Relaxed crystal structures

Cr3TeI7 (P3m1), relaxed in r2SCAN+rVV10:
{"group": "P3m1", "cell": {"a": 7.923, "c": 6.553}, "sites": [["Cr", "3d", 0.1646, 0.8354, 0], ["Te", "1a", 0, 0, 0.2271], ["I", "1b", "1/3", "2/3", 0.7525], ["I", "3d", 0.4965, 0.5035, 0.2341], ["I", "3d", 0.8376, 0.1624, 0.7611]]}

Cr3TeIBr6 (P3m1), relaxed in r2SCAN+rVV10:
{"group": "P3m1", "cell": {"a": 7.479, "c": 6.364}, "sites": [["Cr", "3d", 0.1651, 0.8349, 0], ["Te", "1a", 0, 0, 0.2554], ["I", "1b", "1/3", "2/3", 0.7216], ["Br", "3d", 0.4929, 0.5071, 0.2128], ["Br", "3d", 0.841, 0.159, 0.7821]]}

Cr3TeBr6Cl (P3m1), relaxed in r2SCAN+rVV10:
{"group": "P3m1", "cell": {"a": 7.341, "c": 6.124}, "sites": [["Cr", "3d", 0.1684, 0.8316, 0], ["Te", "1a", 0, 0, 0.2583], ["Cl", "1b", "1/3", "2/3", 0.7735], ["Br", "3d", 0.494, 0.506, 0.2313], ["Br", "3d", 0.8376, 0.1624, 0.7724]]}

Cr3TeBr4Cl3 (P3m1), relaxed in r2SCAN+rVV10:
{"group": "P3m1", "cell": {"a": 7.254, "c": 6.14}, "sites": [["Cr", "3d", 0.1706, 0.8294, 0], ["Te", "1a", 0, 0, 0.2608], ["Br", "1b", "1/3", "2/3", 0.7323], ["Cl", "3d", 0.4872, 0.5128, 0.208], ["Br", "3d", 0.8366, 0.1634, 0.7761]]}

Cr3TeI3Br4 (P3m1), relaxed in r2SCAN+rVV10:
{"group": "P3m1", "cell": {"a": 7.64, "c": 6.294}, "sites": [["Cr", "3d", 0.1714, 0.8286, 0], ["Te", "1a", 0, 0, 0.2327], ["Br", "1b", "1/3", "2/3", 0.7557], ["Br", "3d", 0.4903, 0.5097, 0.2241], ["I", "3d", 0.834, 0.166, 0.754]]}

Cr3TeCl7 (P3m1), relaxed in r2SCAN+rVV10:
{"group": "P3m1", "cell": {"a": 7.044, "c": 6.026}, "sites": [["Cr", "3d", 0.1688, 0.8312, 0], ["Te", "1a", 0, 0, 0.2783], ["Cl", "1b", "1/3", "2/3", 0.7533], ["Cl", "3d", 0.4907, 0.5093, 0.2142], ["Cl", "3d", 0.841, 0.159, 0.7908]]}

V3TeBr7 (P3m1), relaxed in r2SCAN+rVV10:
{"group": "P3m1", "cell": {"a": 7.314, "c": 6.213}, "sites": [["V", "3d", 0.1565, 0.8435, 0], ["Te", "1a", 0, 0, 0.2894], ["Br", "1b", "1/3", "2/3", 0.7696], ["Br", "3d", 0.4971, 0.5029, 0.2236], ["Br", "3d", 0.8353, 0.1647, 0.7613]]}

CrTeBr (P3m1), relaxed in r2SCAN+rVV10:
{"group": "P3m1", "cell": {"a": 3.771, "c": 6.477}, "sites": [["Cr", "1a", 0, 0, 0], ["Te", "1b", "1/3", "2/3", 0.2399], ["Br", "1c", "2/3", "1/3", 0.7663]]}

Cr3TeBr6F (P3m1), relaxed in r2SCAN+rVV10:
{"group": "P3m1", "cell": {"a": 7.205, "c": 6.111}, "sites": [["Cr", "3d", 0.173, 0.827, 0], ["Te", "1a", 0, 0, 0.2524], ["F", "1b", "1/3", "2/3", 0.8607], ["Br", "3d", 0.4961, 0.5039, 0.2406], ["Br", "3d", 0.8353, 0.1647, 0.7698]]}

Cr3TeBr7 (P3m1), relaxed in r2SCAN+U:
{"group": "P3m1", "cell": {"a": 7.475, "c": 6.48}, "sites": [["Cr", "3d", 0.1674, 0.8326, 0], ["Te", "1a", 0, 0, 0.2491], ["Br", "1b", "1/3", "2/3", 0.7582], ["Br", "3d", 0.4926, 0.5074, 0.2165], ["Br", "3d", 0.8405, 0.1595, 0.7857]]}

Cr3TeBr7 (P3m1), relaxed in r2SCAN:
{"group": "P3m1", "cell": {"a": 7.464, "c": 6.479}, "sites": [["Cr", "3d", 0.1667, 0.8333, 0], ["Te", "1a", 0, 0, 0.2472], ["Br", "1b", "1/3", "2/3", 0.7597], ["Br", "3d", 0.4921, 0.5079, 0.2135], ["Br", "3d", 0.8407, 0.1593, 0.7855]]}
